Relaxed structures from a DFT study of AlH2(CH3) adsorbed on Al/Ni-terminated NiAl(110)

They can include metastable forms and reference structures, such as a clean host or a free molecule. Learned potentials proposed many of the starting structures, and made any amorphous part.

A slab (Al33CH5Ni32), relaxed in rev-vdW-DF2 with the first 32 atoms held:
71
Lattice="9.9787 0 0 -3.3262 9.408 0 0 0 25" pbc="T T F"
Ni 0 0 6
Al 2.495 0 6
Ni 4.989 0 6
Al 7.484 0 6
Al -0.832 2.352 6
Ni 1.663 2.352 6
Al 4.158 2.352 6
Ni 6.652 2.352 6
Ni -1.663 4.704 6
Al 0.832 4.704 6
Ni 3.326 4.704 6
Al 5.821 4.704 6
Al -2.495 7.056 6
Ni 0 7.056 6
Al 2.495 7.056 6
Ni 4.989 7.056 6
Al 0.832 1.176 8.037
Ni 3.326 1.176 8.037
Al 5.821 1.176 8.037
Ni 8.316 1.176 8.037
Ni 0 3.528 8.037
Al 2.495 3.528 8.037
Ni 4.989 3.528 8.037
Al 7.484 3.528 8.037
Al -0.832 5.88 8.037
Ni 1.663 5.88 8.037
Al 4.158 5.88 8.037
Ni 6.653 5.88 8.037
Ni -1.663 8.232 8.037
Al 0.832 8.232 8.037
Ni 3.326 8.232 8.037
Al 5.821 8.232 8.037
Al 2.482 0.009 10.044
Ni 9.966 0.006 10.031
Ni 1.653 2.362 10.031
Al 4.15 2.368 10.037
Ni 6.654 2.361 10.026
Al 9.143 2.355 10.043
Ni 8.308 4.699 10.026
Al 7.466 7.058 10.037
Ni 5 0.005 10.056
Al 0.832 4.722 10.088
Ni 3.307 4.732 10.052
Al 5.811 4.711 10.051
Ni -0.001 7.044 10.057
Al 2.48 7.066 10.117
Ni 4.956 7.065 10.052
Al 4.141 9.402 10.088
Ni 3.303 1.219 11.96
Ni 8.329 1.221 11.969
Ni -0.038 3.501 11.969
Ni 4.972 3.526 11.972
Ni 6.649 5.897 11.972
Ni -1.711 8.24 11.961
Al 5.797 1.233 12.14
Al 2.48 3.538 12.145
Al -0.893 5.884 12.14
Al 4.197 5.852 12.111
Al 5.807 8.242 12.145
Al 0.734 8.301 12.085
Al 0.821 1.183 12.176
Al 7.464 3.542 12.175
Ni 1.564 5.897 12.193
Ni 3.277 8.32 12.193
H 1.065 5.961 13.657
H 3.05 8.771 13.655
Al 2.646 6.95 14.042
C 2.795 6.849 15.988
H 2.719 5.809 16.337
H 3.754 7.262 16.333
H 1.988 7.425 16.469

A slab (Al33CH5Ni32), relaxed in rev-vdW-DF2 with the first 32 atoms held:
71
Lattice="9.9787 0 0 -3.3262 9.408 0 0 0 25" pbc="T T F"
Ni 0 0 6
Al 2.495 0 6
Ni 4.989 0 6
Al 7.484 0 6
Al -0.832 2.352 6
Ni 1.663 2.352 6
Al 4.158 2.352 6
Ni 6.652 2.352 6
Ni -1.663 4.704 6
Al 0.832 4.704 6
Ni 3.326 4.704 6
Al 5.821 4.704 6
Al -2.495 7.056 6
Ni 0 7.056 6
Al 2.495 7.056 6
Ni 4.989 7.056 6
Al 0.832 1.176 8.037
Ni 3.326 1.176 8.037
Al 5.821 1.176 8.037
Ni 8.316 1.176 8.037
Ni 0 3.528 8.037
Al 2.495 3.528 8.037
Ni 4.989 3.528 8.037
Al 7.484 3.528 8.037
Al -0.832 5.88 8.037
Ni 1.663 5.88 8.037
Al 4.158 5.88 8.037
Ni 6.653 5.88 8.037
Ni -1.663 8.232 8.037
Al 0.832 8.232 8.037
Ni 3.326 8.232 8.037
Al 5.821 8.232 8.037
Ni 0 0 10.034
Al 9.144 2.343 10.033
Ni -1.662 4.709 10.023
Al -2.483 7.063 10.047
Ni 0.008 7.054 10.032
Al 2.507 7.053 10.033
Ni 5.003 7.055 10.028
Ni 1.653 9.405 10.024
Ni 1.682 2.354 10.068
Al 4.171 2.362 10.069
Ni 6.636 2.36 10.074
Al 0.83 4.707 10.055
Ni 3.33 4.669 10.114
Al 5.817 4.697 10.073
Al -0.838 9.397 10.051
Al 4.163 9.404 10.051
Ni -0.038 3.503 11.945
Ni 3.372 1.151 11.977
Ni 8.339 1.168 11.974
Ni 1.677 5.92 11.954
Ni 6.692 5.914 11.957
Ni -1.655 8.217 11.987
Ni 3.345 8.202 11.97
Al 5.862 1.104 12.116
Ni 5.052 3.5 12.117
Al 7.519 3.529 12.139
Al 4.179 5.891 12.13
Al 0.854 1.16 12.156
Al 2.394 3.565 12.235
Al -0.813 5.873 12.165
Al 0.841 8.232 12.17
Al 5.833 8.23 12.17
H 5.12 3.735 13.656
Al 3.934 2.349 14.011
H 2.57 3.453 13.984
C 4.247 1.75 15.85
H 5.2 1.203 15.92
H 3.444 1.074 16.179
H 4.286 2.601 16.546

A slab (Al33CH5Ni32), relaxed in rev-vdW-DF2 with the first 32 atoms held:
71
Lattice="9.9787 0 0 -3.3262 9.408 0 0 0 25" pbc="T T F"
Ni 0 0 6
Al 2.495 0 6
Ni 4.989 0 6
Al 7.484 0 6
Al -0.832 2.352 6
Ni 1.663 2.352 6
Al 4.158 2.352 6
Ni 6.652 2.352 6
Ni -1.663 4.704 6
Al 0.832 4.704 6
Ni 3.326 4.704 6
Al 5.821 4.704 6
Al -2.495 7.056 6
Ni 0 7.056 6
Al 2.495 7.056 6
Ni 4.989 7.056 6
Al 0.832 1.176 8.037
Ni 3.326 1.176 8.037
Al 5.821 1.176 8.037
Ni 8.316 1.176 8.037
Ni 0 3.528 8.037
Al 2.495 3.528 8.037
Ni 4.989 3.528 8.037
Al 7.484 3.528 8.037
Al -0.832 5.88 8.037
Ni 1.663 5.88 8.037
Al 4.158 5.88 8.037
Ni 6.653 5.88 8.037
Ni -1.663 8.232 8.037
Al 0.832 8.232 8.037
Ni 3.326 8.232 8.037
Al 5.821 8.232 8.037
Al 4.165 2.342 10.033
Ni 1.663 2.363 10.023
Ni 3.33 4.698 10.032
Al 2.492 7.043 10.046
Al -2.487 7.062 10.032
Ni 0 7.056 10.033
Ni 4.985 7.053 10.023
Ni 1.669 9.396 10.028
Al 7.49 0.006 10.073
Ni 9.966 0.012 10.073
Al 9.142 2.337 10.07
Ni 6.687 2.36 10.114
Al 0.839 4.713 10.051
Al 5.818 4.705 10.055
Ni 8.319 4.685 10.068
Al -0.825 9.404 10.051
Ni 6.663 5.925 11.944
Ni 3.361 1.169 11.97
Ni 0.039 3.493 11.978
Ni 4.956 3.502 11.954
Ni 1.68 5.878 11.987
Ni -1.649 8.213 11.974
Ni 3.307 8.183 11.956
Ni 8.362 1.127 12.117
Al 0.913 1.161 12.116
Al 5.818 1.153 12.13
Al 5.832 8.199 12.139
Al 2.498 3.519 12.17
Al 7.416 3.611 12.235
Al -0.809 5.864 12.156
Al 4.171 5.865 12.165
Al 0.837 8.221 12.169
H 8.158 0.984 13.655
Al -0.905 2.563 14.012
H 7.58 3.485 13.985
C -0.237 2.459 15.85
H 0.621 1.772 15.909
H 0.099 3.448 16.196
H 8.964 2.099 16.539
